Relaxed point defects in AgInGeS4 (Pnma)

Each is one defect in a periodic cell, named by the atoms that it adds and removes. Nearby atoms may have rearranged, and its site needn't be the most stable one. Unless it was free, the lattice is the bulk crystal's, which may come from another functional.

Ga in place of one Ge atom (Ag8GaGe7In8S32, charge +1), loosely relaxed in r2SCAN:
56
Lattice="0 7.6295 -6.2697 0 7.6295 6.2697 12.9754 0 0" pbc="T T T"
Ag 12.867 7.909 -5.453
S 8.584 7.824 -4.667
S 5.247 5.772 -4.561
S 2.247 7.976 -4.362
Ga 0.768 10.741 -3.49
In 3.02 5.574 -3.283
Ag 6.951 4.252 -3.205
Ag 6.111 7.978 -3.099
In 9.922 9.425 -2.975
Ge 11.759 5.735 -2.676
S 1.827 8.968 -2.563
S 0.798 12.603 -2.043
S 0.866 5.418 -1.91
S 10.634 4.078 -1.651
S 7.684 9.58 -1.657
S 4.404 3.965 -1.619
S 4.28 11.441 -1.585
S 4.248 7.337 -1.456
S 10.94 7.486 -1.506
S 10.583 11.664 -1.528
S 7.413 5.913 -1.319
S 7.264 13.493 -1.326
Ag 12.771 3.283 -0.503
Ge 5.373 5.666 -0.45
Ge 5.21 13.209 -0.482
Ag 0.342 7.184 -0.079
In 3.43 2.074 -0.003
In 3.806 9.448 0.017
In 9.343 13.393 0.116
In 9.466 5.702 0.159
Ag 12.714 11.404 0.171
Ge 7.672 1.938 0.471
Ge 7.759 9.505 0.537
S 2.097 3.998 1.159
S 5.587 2.059 1.309
S 11.661 13.429 1.405
S 11.692 5.799 1.457
S 2.239 7.814 1.451
S 5.751 9.738 1.506
S 2.217 11.133 1.47
S 8.881 11.182 1.542
S 8.68 3.613 1.58
S 8.705 7.786 1.624
S 5.392 5.871 1.742
S 11.878 2.341 1.807
S 12.144 9.485 1.797
Ge 1.22 9.464 2.632
In 3.092 5.667 2.854
Ag 6.675 4.043 3.13
In 10.056 9.365 3.267
Ag 6.054 8.026 3.44
Ge 11.64 5.658 3.628
S 7.771 9.628 4.557
S 4.012 7.216 4.806
S 10.93 7.431 4.819
S 1.307 9.13 4.818

Ga in place of one Ge atom (Ag8GaGe7In8S32, atomic moments summing to 0.8 μB), relaxed in r2SCAN:
56
Lattice="0 7.6295 -6.2697 0 7.6295 6.2697 12.9754 0 0" pbc="T T T"
S 8.791 7.894 -4.815
S 2.216 7.86 -4.684
S 5.304 5.596 -4.508
S 12.128 9.657 -4.531
Ga 1.212 9.586 -3.528
In 3.018 5.883 -3.254
Ag 6.922 7.195 -3.218
In 10.037 9.624 -3.152
Ag 6.072 10.981 -3.031
Ge 11.792 5.755 -2.712
S 0.861 5.789 -1.822
S 7.763 9.429 -1.801
S 10.707 7.429 -1.672
S 10.793 4.054 -1.598
S 10.724 11.711 -1.648
S 4.141 4.095 -1.488
S 4.326 7.467 -1.546
S 4.167 11.723 -1.489
S 1.196 1.997 -1.358
S 7.308 5.487 -1.339
S 1.209 9.615 -1.283
S 7.313 13.134 -1.336
Ge 5.276 5.742 -0.423
Ge 5.284 13.398 -0.429
In 3.511 9.553 -0.074
Ag 12.848 0.208 0.001
In 3.497 1.917 -0.027
In 9.428 5.735 0.026
Ag 0.019 7.671 -0.049
Ag 0.113 11.567 -0.003
In 9.428 13.372 0.048
Ag 0.184 4.084 0.172
Ge 7.684 1.947 0.39
Ge 7.7 9.59 0.392
S 5.659 1.719 1.297
S 5.665 9.352 1.283
S 11.787 13.413 1.334
S 11.715 5.89 1.382
S 8.828 7.928 1.444
S 8.664 3.651 1.508
S 8.686 11.289 1.524
S 2.287 3.671 1.654
S 2.232 7.87 1.651
S 2.331 11.259 1.673
S 5.295 5.625 1.767
S 12.164 9.706 1.758
Ge 1.226 9.603 2.715
Ag 6.958 7.17 3.011
In 2.981 5.778 3.057
In 10.017 9.666 3.179
Ag 6.017 10.963 3.244
Ge 11.748 5.799 3.579
S 0.812 5.838 4.541
S 7.723 9.419 4.466
S 10.683 7.473 4.634
S 4.301 7.46 4.719
